Relaxed structures from a DFT study of interstitial H at the Σ7 (321)[-111] symmetric tilt grain boundary in CsCl-type RuAl

They can include metastable forms and reference structures, such as a clean host or a free molecule. Learned potentials proposed many of the starting structures, and made any amorphous part.

A slab (Al90HRu90, net moment 8.1 μB), relaxed in r2SCAN with the first 24 atoms held:
181
Lattice="8.6113 -6.4441 0 6.889 6.4441 0 0 0 36.19" pbc="T T F"
Al 6.046 -1.102 15.931
Al 11.212 -1.102 15.931
Al 7.768 5.342 15.931
Ru 3.434 -1.059 16.024
Ru 8.601 -1.059 16.024
Ru 13.768 -1.059 16.024
Ru 1.659 0.991 17.229
Ru 6.826 0.991 17.229
Ru 11.992 0.991 17.229
Al 7.652 -5.491 17.29
Al 4.207 0.953 17.29
Al 9.374 0.953 17.29
Ru 6.867 -3.093 17.421
Ru 12.033 -3.093 17.421
Ru 8.589 3.351 17.421
Al 4.282 -3.061 17.555
Al 9.449 -3.061 17.555
Al 6.005 3.383 17.555
Ru 3.332 -0.911 18.633
Ru 8.499 -0.911 18.633
Ru 13.665 -0.911 18.633
Al 5.945 -0.894 18.704
Al 11.111 -0.894 18.704
Al 7.667 5.55 18.704
Al 7.631 -5.663 6.506
Al 4.186 0.781 6.506
Al 9.353 0.781 6.506
Ru 1.624 0.767 6.578
Ru 6.791 0.767 6.578
Ru 11.958 0.767 6.578
Ru 5.246 -1.435 7.224
Ru 10.413 -1.435 7.224
Ru 6.968 5.009 7.224
Al 2.677 -1.514 7.281
Al 7.843 -1.514 7.281
Al 13.01 -1.514 7.281
Ru 8.778 -3.811 7.875
Ru 5.334 2.634 7.875
Ru 10.501 2.633 7.875
Al 6.173 -3.741 7.993
Al 11.34 -3.741 7.993
Al 7.895 2.703 7.993
Ru 3.469 0.365 8.843
Ru 8.635 0.365 8.843
Ru 13.802 0.365 8.843
Al 0.883 0.329 8.906
Al 6.05 0.329 8.906
Al 11.217 0.329 8.905
Ru 6.952 -1.952 9.628
Ru 12.119 -1.952 9.628
Al 4.36 -1.943 9.614
Al 9.527 -1.943 9.614
Al 6.082 4.501 9.614
Ru 8.674 4.492 9.628
Al 7.852 -4.228 10.344
Al 4.407 2.216 10.344
Al 9.574 2.216 10.344
Ru 10.421 -4.228 10.375
Ru 6.976 2.216 10.375
Ru 12.143 2.216 10.375
Al 2.618 -0.106 11.22
Ru 5.199 -0.101 11.215
Al 7.785 -0.106 11.22
Ru 10.366 -0.101 11.215
Al 12.952 -0.106 11.22
Ru 6.921 6.343 11.215
Ru 3.467 -2.401 12.016
Al 6.038 -2.399 12.049
Ru 8.634 -2.401 12.016
Al 11.204 -2.399 12.049
Ru 5.189 4.043 12.016
Al 7.76 4.045 12.049
Al 9.552 -4.683 12.733
Al 6.108 1.762 12.733
Al 11.274 1.762 12.733
Ru 6.961 -4.679 12.75
Ru 3.517 1.765 12.75
Ru 8.684 1.765 12.75
Ru 1.738 -0.558 13.602
Al 4.332 -0.571 13.589
Ru 6.904 -0.558 13.602
Al 9.499 -0.571 13.589
Ru 12.071 -0.558 13.602
Al 14.666 -0.571 13.589
Al 7.702 -2.862 14.444
Al 4.257 3.582 14.444
Al 9.424 3.582 14.444
Ru 5.109 -2.897 14.514
Ru 10.276 -2.897 14.514
Ru 6.831 3.547 14.514
Al 2.777 1.297 15.032
Al 7.944 1.297 15.032
Al 13.111 1.297 15.032
Ru 8.77 -5.15 15.141
Ru 5.326 1.294 15.142
Ru 10.492 1.294 15.141
Ru 8.639 -4.948 19.433
Ru 5.195 1.495 19.433
Ru 10.362 1.494 19.433
Al 2.627 1.493 19.509
Al 7.794 1.491 19.509
Al 12.96 1.491 19.51
Ru 5.069 -2.69 20.148
Ru 6.791 3.754 20.147
Al 7.638 -2.707 20.171
Ru 10.235 -2.688 20.15
Al 4.194 3.738 20.17
Al 9.36 3.736 20.168
Ru 1.688 -0.379 21.027
Al 4.283 -0.358 21.028
Ru 6.855 -0.379 21.029
Al 9.449 -0.359 21.031
Ru 12.021 -0.379 21.031
Al 14.616 -0.359 21.027
Ru 6.865 -4.51 21.835
Al 9.451 -4.52 21.84
Ru 3.421 1.937 21.833
Al 6.007 1.926 21.841
Ru 8.586 1.934 21.832
Al 11.172 1.923 21.841
Ru 3.394 -2.216 22.571
Al 5.966 -2.222 22.574
Ru 8.56 -2.216 22.575
Al 11.135 -2.221 22.585
Ru 5.116 4.231 22.574
Al 7.687 4.221 22.571
Ru 8.579 -6.359 23.429
Al 2.556 0.084 23.413
Ru 5.136 0.088 23.431
Al 7.724 0.084 23.42
Ru 10.303 0.085 23.434
Al 12.889 0.08 23.424
Al 7.726 -4.055 24.216
Ru 10.305 -4.065 24.217
Al 4.283 2.4 24.21
Ru 6.863 2.381 24.22
Al 9.449 2.391 24.207
Ru 12.028 2.378 24.219
Al 4.251 -1.767 24.966
Ru 6.833 -1.764 24.972
Al 9.418 -1.769 24.975
Ru 12.003 -1.759 24.994
Al 5.971 4.677 24.975
Ru 8.556 4.68 24.964
Al 0.862 0.549 25.834
Ru 3.435 0.546 25.804
Al 6.033 0.55 25.841
Ru 8.603 0.547 25.817
Al 11.196 0.548 25.85
Ru 13.766 0.541 25.824
Al 6.008 -3.605 26.604
Ru 8.593 -3.617 26.599
Al 11.176 -3.599 26.596
Ru 5.152 2.833 26.595
Al 7.73 2.843 26.605
Ru 10.315 2.839 26.585
Al 2.525 -1.325 27.285
Ru 5.11 -1.297 27.344
Al 7.683 -1.329 27.292
Ru 6.846 5.153 27.34
Ru 10.269 -1.299 27.36
Al 12.861 -1.339 27.352
Al 7.798 -5.424 28.218
Al 4.371 1.02 28.183
Al 9.53 1.047 28.2
Ru 1.819 0.985 28.301
Ru 6.969 0.982 28.323
Ru 12.123 0.999 28.306
Al 4.318 -3.163 28.926
Al 9.478 -3.179 28.935
Al 6.028 3.294 28.933
Ru 12.025 -3.167 29.031
Ru 6.889 -3.092 28.987
Ru 8.61 3.364 28.982
Ru 3.269 -0.889 29.621
Ru 8.453 -0.887 29.617
Al 5.833 -0.873 29.683
Al 11.031 -0.868 29.671
Ru 13.637 -0.902 29.672
Al 7.553 5.594 29.681
H 12.46 -2.068 30.406

A slab (Al90HRu90, net moment 8.2 μB), relaxed in r2SCAN with the first 24 atoms held:
181
Lattice="8.6113 -6.4441 0 6.889 6.4441 0 0 0 36.19" pbc="T T F"
Al 6.046 -1.102 15.931
Al 11.212 -1.102 15.931
Al 7.768 5.342 15.931
Ru 3.434 -1.059 16.024
Ru 8.601 -1.059 16.024
Ru 13.768 -1.059 16.024
Ru 1.659 0.991 17.229
Ru 6.826 0.991 17.229
Ru 11.992 0.991 17.229
Al 7.652 -5.491 17.29
Al 4.207 0.953 17.29
Al 9.374 0.953 17.29
Ru 6.867 -3.093 17.421
Ru 12.033 -3.093 17.421
Ru 8.589 3.351 17.421
Al 4.282 -3.061 17.555
Al 9.449 -3.061 17.555
Al 6.005 3.383 17.555
Ru 3.332 -0.911 18.633
Ru 8.499 -0.911 18.633
Ru 13.665 -0.911 18.633
Al 5.945 -0.894 18.704
Al 11.111 -0.894 18.704
Al 7.667 5.55 18.704
Al 7.63 -5.663 6.506
Al 4.186 0.781 6.506
Al 9.353 0.781 6.506
Ru 1.624 0.767 6.578
Ru 6.79 0.767 6.578
Ru 11.957 0.767 6.578
Ru 5.245 -1.435 7.225
Ru 10.412 -1.435 7.225
Ru 6.968 5.009 7.225
Al 2.676 -1.514 7.281
Al 7.843 -1.514 7.281
Al 13.01 -1.514 7.281
Ru 8.778 -3.811 7.876
Ru 5.333 2.634 7.876
Ru 10.5 2.634 7.876
Al 6.173 -3.741 7.994
Al 11.339 -3.741 7.994
Al 7.895 2.703 7.994
Ru 3.468 0.365 8.843
Ru 8.635 0.365 8.843
Ru 13.802 0.365 8.843
Al 0.883 0.329 8.906
Al 6.05 0.329 8.906
Al 11.216 0.329 8.906
Ru 6.951 -1.952 9.628
Ru 12.118 -1.952 9.628
Al 4.359 -1.943 9.615
Al 9.526 -1.943 9.615
Al 6.082 4.501 9.615
Ru 8.674 4.492 9.628
Al 7.851 -4.228 10.344
Al 4.407 2.216 10.344
Al 9.573 2.216 10.344
Ru 10.42 -4.228 10.375
Ru 6.976 2.216 10.375
Ru 12.143 2.216 10.375
Al 2.618 -0.106 11.22
Ru 5.198 -0.101 11.215
Al 7.785 -0.106 11.22
Ru 10.365 -0.101 11.215
Al 12.951 -0.106 11.22
Ru 6.921 6.343 11.215
Ru 3.466 -2.401 12.016
Al 6.037 -2.399 12.049
Ru 8.633 -2.401 12.016
Al 11.204 -2.399 12.049
Ru 5.189 4.043 12.016
Al 7.759 4.045 12.049
Al 9.552 -4.683 12.733
Al 6.107 1.762 12.733
Al 11.274 1.762 12.733
Ru 6.961 -4.679 12.75
Ru 3.517 1.765 12.75
Ru 8.683 1.765 12.75
Ru 1.737 -0.558 13.602
Al 4.332 -0.571 13.589
Ru 6.904 -0.558 13.602
Al 9.499 -0.571 13.589
Ru 12.071 -0.558 13.602
Al 14.666 -0.571 13.589
Al 7.701 -2.862 14.444
Al 4.257 3.582 14.444
Al 9.423 3.582 14.444
Ru 5.108 -2.897 14.514
Ru 10.275 -2.897 14.514
Ru 6.831 3.547 14.514
Al 2.777 1.297 15.032
Al 7.944 1.297 15.032
Al 13.111 1.297 15.032
Ru 8.77 -5.15 15.141
Ru 5.326 1.294 15.142
Ru 10.493 1.294 15.141
Ru 8.639 -4.948 19.433
Ru 5.195 1.495 19.433
Ru 10.362 1.495 19.433
Al 2.627 1.493 19.51
Al 7.794 1.492 19.509
Al 12.96 1.491 19.51
Ru 5.069 -2.689 20.148
Ru 6.791 3.755 20.148
Al 7.638 -2.707 20.17
Ru 10.236 -2.689 20.15
Al 4.194 3.738 20.171
Al 9.36 3.737 20.168
Ru 1.689 -0.38 21.028
Al 4.283 -0.358 21.029
Ru 6.855 -0.379 21.029
Al 9.45 -0.359 21.03
Ru 12.022 -0.379 21.03
Al 14.616 -0.359 21.028
Ru 6.865 -4.51 21.834
Al 9.451 -4.521 21.839
Ru 3.421 1.936 21.833
Al 6.007 1.925 21.842
Ru 8.587 1.934 21.831
Al 11.173 1.923 21.84
Ru 3.394 -2.216 22.571
Al 5.966 -2.222 22.575
Ru 8.561 -2.216 22.574
Al 11.136 -2.221 22.584
Ru 5.116 4.23 22.575
Al 7.688 4.221 22.573
Ru 8.579 -6.36 23.431
Al 2.557 0.083 23.417
Ru 5.136 0.088 23.432
Al 7.724 0.084 23.419
Ru 10.303 0.085 23.432
Al 12.89 0.081 23.422
Al 7.725 -4.054 24.213
Ru 10.304 -4.066 24.215
Al 4.282 2.398 24.212
Ru 6.861 2.38 24.221
Al 9.448 2.392 24.207
Ru 12.027 2.378 24.218
Al 4.251 -1.765 24.967
Ru 6.835 -1.764 24.973
Al 9.419 -1.768 24.971
Ru 12.005 -1.759 24.992
Al 5.972 4.676 24.977
Ru 8.556 4.681 24.968
Al 0.864 0.549 25.838
Ru 3.437 0.547 25.811
Al 6.033 0.549 25.843
Ru 8.603 0.547 25.815
Al 11.197 0.549 25.847
Ru 13.766 0.541 25.82
Al 6.009 -3.606 26.602
Ru 8.594 -3.615 26.593
Al 11.177 -3.599 26.585
Ru 5.151 2.831 26.601
Al 7.731 2.841 26.605
Ru 10.316 2.84 26.584
Al 2.525 -1.322 27.289
Ru 5.113 -1.299 27.346
Al 7.685 -1.334 27.295
Al 12.859 -1.34 27.348
Ru 6.844 5.149 27.345
Ru 10.268 -1.299 27.352
Al 7.808 -5.422 28.204
Al 4.383 1.019 28.195
Al 9.539 1.044 28.197
Ru 1.825 0.997 28.314
Ru 6.98 0.976 28.326
Ru 12.129 0.995 28.309
Al 4.319 -3.165 28.926
Al 9.462 -3.167 28.933
Al 6.038 3.287 28.934
Ru 12.011 -3.172 29.026
Ru 6.882 -3.101 28.986
Ru 8.614 3.357 28.982
Ru 3.272 -0.893 29.62
Ru 8.453 -0.88 29.62
Al 5.84 -0.88 29.688
Al 11.038 -0.888 29.669
Ru 13.64 -0.884 29.666
Al 7.56 5.586 29.682
H 4.566 3.895 30.227

A slab (Al90HRu90, net moment 8.3 μB), relaxed in r2SCAN with the first 24 atoms held:
181
Lattice="8.6113 -6.4441 0 6.889 6.4441 0 0 0 36.19" pbc="T T F"
Al 6.046 -1.102 15.931
Al 11.212 -1.102 15.931
Al 7.768 5.342 15.931
Ru 3.434 -1.059 16.024
Ru 8.601 -1.059 16.024
Ru 13.768 -1.059 16.024
Ru 1.659 0.991 17.229
Ru 6.826 0.991 17.229
Ru 11.992 0.991 17.229
Al 7.652 -5.491 17.29
Al 4.207 0.953 17.29
Al 9.374 0.953 17.29
Ru 6.867 -3.093 17.421
Ru 12.033 -3.093 17.421
Ru 8.589 3.351 17.421
Al 4.282 -3.061 17.555
Al 9.449 -3.061 17.555
Al 6.005 3.383 17.555
Ru 3.332 -0.911 18.633
Ru 8.499 -0.911 18.633
Ru 13.665 -0.911 18.633
Al 5.945 -0.894 18.704
Al 11.111 -0.894 18.704
Al 7.667 5.55 18.704
Al 7.627 -5.685 6.51
H 9.27 -2.69 6.546
Al 4.199 0.762 6.506
Al 9.335 0.808 6.5
Ru 1.648 0.72 6.556
Ru 11.94 0.745 6.585
Ru 6.791 0.8 6.559
Ru 5.233 -1.454 7.227
Ru 10.415 -1.424 7.176
Ru 6.963 4.993 7.229
Al 2.673 -1.525 7.287
Al 7.806 -1.459 7.297
Al 13.014 -1.51 7.294
Ru 8.736 -3.804 7.837
Ru 5.321 2.635 7.882
Ru 10.491 2.634 7.881
Al 6.151 -3.758 8.004
Al 11.321 -3.75 8.01
Al 7.888 2.694 8.003
Ru 3.468 0.363 8.841
Ru 8.646 0.368 8.848
Al 0.886 0.342 8.887
Al 6.054 0.327 8.889
Al 11.229 0.334 8.909
Ru 13.819 0.369 8.852
Ru 6.95 -1.954 9.625
Ru 12.115 -1.955 9.628
Al 4.356 -1.945 9.617
Al 9.526 -1.947 9.598
Al 6.078 4.5 9.619
Ru 8.666 4.495 9.631
Al 7.849 -4.225 10.348
Al 4.403 2.212 10.345
Al 9.57 2.219 10.348
Ru 10.417 -4.229 10.378
Ru 6.972 2.213 10.376
Ru 12.139 2.217 10.386
Al 2.62 -0.106 11.219
Ru 5.201 -0.101 11.21
Al 7.784 -0.108 11.218
Ru 10.365 -0.103 11.212
Al 12.952 -0.109 11.219
Ru 6.924 6.343 11.212
Ru 3.465 -2.401 12.018
Al 6.037 -2.396 12.05
Ru 8.634 -2.401 12.013
Al 11.203 -2.399 12.049
Ru 5.188 4.041 12.018
Al 7.758 4.044 12.05
Ru 6.959 -4.68 12.75
Al 9.55 -4.683 12.735
Al 6.106 1.759 12.733
Al 11.27 1.759 12.737
Ru 3.516 1.765 12.752
Ru 8.681 1.764 12.751
Ru 1.738 -0.559 13.602
Al 4.334 -0.57 13.586
Ru 6.905 -0.559 13.602
Al 9.499 -0.571 13.587
Ru 12.071 -0.559 13.602
Al 14.667 -0.571 13.586
Al 7.701 -2.862 14.442
Al 4.256 3.581 14.446
Al 9.423 3.58 14.445
Ru 5.108 -2.896 14.514
Ru 10.275 -2.896 14.515
Ru 6.83 3.548 14.514
Al 2.776 1.297 15.032
Al 7.943 1.296 15.032
Al 13.11 1.297 15.032
Ru 8.769 -5.15 15.141
Ru 5.324 1.294 15.141
Ru 10.491 1.293 15.142
Ru 8.64 -4.949 19.434
Ru 5.195 1.496 19.433
Ru 10.362 1.496 19.434
Al 2.627 1.492 19.509
Al 7.794 1.492 19.51
Al 12.961 1.492 19.509
Ru 5.068 -2.69 20.148
Ru 10.235 -2.69 20.148
Ru 6.791 3.754 20.148
Al 7.638 -2.707 20.17
Al 4.194 3.737 20.17
Al 9.36 3.737 20.17
Ru 1.688 -0.379 21.029
Al 4.283 -0.359 21.029
Ru 6.855 -0.379 21.029
Al 9.45 -0.359 21.029
Ru 12.022 -0.379 21.029
Al 14.616 -0.359 21.029
Ru 6.865 -4.51 21.832
Al 9.451 -4.52 21.842
Ru 3.421 1.934 21.832
Al 6.007 1.924 21.842
Ru 8.588 1.934 21.833
Al 11.174 1.924 21.842
Ru 3.393 -2.215 22.574
Al 5.965 -2.223 22.574
Ru 8.56 -2.215 22.574
Al 11.132 -2.223 22.574
Ru 5.115 4.229 22.574
Al 7.687 4.221 22.574
Ru 8.581 -6.359 23.431
Al 2.557 0.083 23.42
Ru 5.136 0.085 23.431
Al 7.724 0.083 23.42
Ru 10.303 0.085 23.431
Al 12.89 0.083 23.42
Al 7.729 -4.051 24.211
Ru 10.307 -4.064 24.221
Al 4.285 2.393 24.211
Ru 6.863 2.38 24.221
Al 9.451 2.393 24.211
Ru 12.03 2.38 24.221
Al 4.249 -1.766 24.972
Ru 6.831 -1.765 24.973
Al 9.416 -1.766 24.972
Ru 11.997 -1.765 24.973
Al 5.972 4.678 24.972
Ru 8.553 4.679 24.973
Al 0.865 0.547 25.844
Ru 3.437 0.548 25.815
Al 6.032 0.547 25.844
Ru 8.603 0.548 25.815
Al 11.198 0.547 25.844
Ru 13.77 0.548 25.815
Al 6.013 -3.605 26.61
Ru 8.601 -3.61 26.594
Al 11.18 -3.605 26.61
Ru 5.156 2.834 26.594
Al 7.735 2.839 26.61
Ru 10.323 2.834 26.594
Al 2.517 -1.329 27.286
Al 7.684 -1.329 27.286
Al 12.851 -1.329 27.286
Ru 5.104 -1.296 27.357
Ru 10.271 -1.296 27.357
Ru 6.826 5.148 27.357
Al 7.805 -5.404 28.201
Al 4.36 1.04 28.201
Al 9.527 1.04 28.201
Ru 1.802 0.967 28.323
Ru 6.968 0.967 28.323
Ru 12.135 0.967 28.323
Al 4.337 -3.182 28.937
Al 9.503 -3.182 28.936
Al 6.059 3.262 28.936
Ru 6.903 -3.088 28.988
Ru 12.07 -3.088 28.988
Ru 8.625 3.356 28.988
Ru 3.262 -0.9 29.62
Ru 8.429 -0.9 29.62
Ru 13.595 -0.9 29.62
Al 5.822 -0.876 29.695
Al 10.989 -0.876 29.695
Al 7.544 5.568 29.695

A slab (Al90HRu90, net moment 9 μB), relaxed in r2SCAN with the first 24 atoms held:
181
Lattice="8.6113 -6.4441 0 6.889 6.4441 0 0 0 36.19" pbc="T T F"
Al 6.046 -1.102 15.931
Al 11.212 -1.102 15.931
Al 7.768 5.342 15.931
Ru 3.434 -1.059 16.024
Ru 8.601 -1.059 16.024
Ru 13.768 -1.059 16.024
Ru 1.659 0.991 17.229
Ru 6.826 0.991 17.229
Ru 11.992 0.991 17.229
Al 7.652 -5.491 17.29
Al 4.207 0.953 17.29
Al 9.374 0.953 17.29
Ru 6.867 -3.093 17.421
Ru 12.033 -3.093 17.421
Ru 8.589 3.351 17.421
Al 4.282 -3.061 17.555
Al 9.449 -3.061 17.555
Al 6.005 3.383 17.555
Ru 3.332 -0.911 18.633
Ru 8.499 -0.911 18.633
Ru 13.665 -0.911 18.633
Al 5.945 -0.894 18.704
Al 11.111 -0.894 18.704
Al 7.667 5.55 18.704
H 6.005 5.265 5.832
Al 7.643 -5.69 6.496
Al 4.185 0.788 6.51
Al 9.324 0.805 6.508
Ru 1.649 0.82 6.553
Ru 6.781 0.774 6.582
Ru 11.938 0.776 6.588
Ru 5.236 -1.436 7.227
Ru 10.432 -1.404 7.217
Ru 6.935 4.99 7.191
Al 2.647 -1.484 7.28
Al 7.841 -1.506 7.276
Al 13.017 -1.536 7.28
Ru 8.777 -3.802 7.866
Ru 5.328 2.615 7.895
Ru 10.499 2.647 7.876
Al 6.176 -3.736 7.997
Al 11.339 -3.732 7.986
Al 7.892 2.705 8.018
Ru 8.632 0.367 8.848
Ru 13.791 0.363 8.825
Al 0.885 0.317 8.873
Al 6.047 0.323 8.911
Al 11.209 0.335 8.923
Ru 3.468 0.366 8.851
Ru 6.955 -1.95 9.628
Ru 12.12 -1.951 9.626
Al 4.365 -1.941 9.617
Al 9.53 -1.942 9.608
Al 6.091 4.496 9.609
Ru 8.687 4.487 9.636
Al 7.85 -4.229 10.335
Al 4.402 2.214 10.35
Al 9.575 2.212 10.35
Ru 10.415 -4.231 10.367
Ru 6.972 2.213 10.384
Ru 12.143 2.217 10.377
Al 2.615 -0.103 11.223
Ru 5.198 -0.104 11.221
Al 7.784 -0.107 11.224
Ru 10.364 -0.104 11.22
Al 12.951 -0.106 11.219
Ru 6.917 6.344 11.196
Ru 3.472 -2.402 12.027
Al 6.041 -2.4 12.049
Ru 8.634 -2.403 12.013
Al 11.204 -2.404 12.044
Ru 5.189 4.042 12.013
Al 7.758 4.048 12.05
Ru 6.963 -4.68 12.748
Al 9.552 -4.686 12.727
Al 6.106 1.76 12.738
Al 11.276 1.76 12.735
Ru 3.515 1.765 12.752
Ru 8.684 1.767 12.753
Ru 1.738 -0.558 13.603
Al 4.332 -0.569 13.594
Ru 6.905 -0.559 13.603
Al 9.498 -0.573 13.591
Ru 12.072 -0.561 13.6
Al 14.668 -0.57 13.58
Al 7.703 -2.863 14.444
Al 4.257 3.582 14.444
Al 9.424 3.582 14.448
Ru 5.111 -2.897 14.516
Ru 10.275 -2.898 14.512
Ru 6.831 3.549 14.513
Al 2.777 1.298 15.033
Al 7.943 1.298 15.032
Al 13.111 1.295 15.03
Ru 8.77 -5.151 15.139
Ru 5.325 1.296 15.144
Ru 10.492 1.291 15.142
Ru 8.64 -4.948 19.434
Ru 5.195 1.496 19.433
Ru 10.362 1.495 19.433
Al 2.627 1.492 19.509
Al 7.794 1.492 19.509
Al 12.961 1.492 19.51
Ru 5.069 -2.69 20.148
Ru 10.235 -2.69 20.148
Ru 6.791 3.755 20.148
Al 7.638 -2.707 20.17
Al 4.193 3.737 20.17
Al 9.36 3.737 20.17
Ru 1.688 -0.379 21.029
Al 4.283 -0.359 21.028
Ru 6.855 -0.379 21.029
Al 9.45 -0.359 21.029
Ru 12.022 -0.379 21.029
Al 14.616 -0.359 21.029
Ru 6.865 -4.51 21.833
Al 9.451 -4.52 21.842
Ru 3.421 1.934 21.832
Al 6.007 1.924 21.842
Ru 8.588 1.934 21.832
Al 11.174 1.924 21.842
Ru 3.393 -2.215 22.574
Al 5.965 -2.223 22.574
Ru 8.56 -2.215 22.574
Al 11.132 -2.223 22.574
Ru 5.115 4.229 22.574
Al 7.687 4.221 22.574
Ru 8.581 -6.359 23.431
Al 2.557 0.083 23.42
Ru 5.136 0.085 23.431
Al 7.724 0.083 23.42
Ru 10.303 0.085 23.431
Al 12.89 0.083 23.42
Al 7.729 -4.051 24.211
Ru 10.307 -4.064 24.221
Al 4.285 2.393 24.211
Ru 6.863 2.38 24.221
Al 9.451 2.393 24.211
Ru 12.03 2.38 24.221
Al 4.249 -1.766 24.972
Ru 6.831 -1.765 24.973
Al 9.416 -1.766 24.972
Ru 11.997 -1.765 24.973
Al 5.971 4.678 24.972
Ru 8.553 4.679 24.973
Al 0.865 0.547 25.844
Ru 3.436 0.548 25.815
Al 6.031 0.547 25.844
Ru 8.603 0.548 25.815
Al 11.198 0.547 25.844
Ru 13.77 0.548 25.815
Al 6.013 -3.605 26.61
Ru 8.601 -3.61 26.594
Al 11.179 -3.605 26.61
Ru 5.156 2.834 26.594
Al 7.735 2.839 26.61
Ru 10.323 2.834 26.594
Al 2.517 -1.329 27.286
Al 7.684 -1.329 27.286
Al 12.851 -1.329 27.286
Ru 5.104 -1.296 27.357
Ru 10.271 -1.296 27.357
Ru 6.826 5.148 27.357
Al 7.804 -5.405 28.201
Al 4.36 1.039 28.2
Al 9.527 1.04 28.201
Ru 1.802 0.967 28.323
Ru 6.968 0.967 28.323
Ru 12.135 0.967 28.323
Al 4.336 -3.182 28.937
Al 9.503 -3.182 28.937
Al 6.059 3.262 28.937
Ru 6.903 -3.088 28.988
Ru 12.069 -3.088 28.988
Ru 8.625 3.356 28.988
Ru 3.262 -0.9 29.62
Ru 8.429 -0.9 29.62
Ru 13.595 -0.9 29.62
Al 5.822 -0.876 29.695
Al 10.989 -0.876 29.695
Al 7.544 5.568 29.695
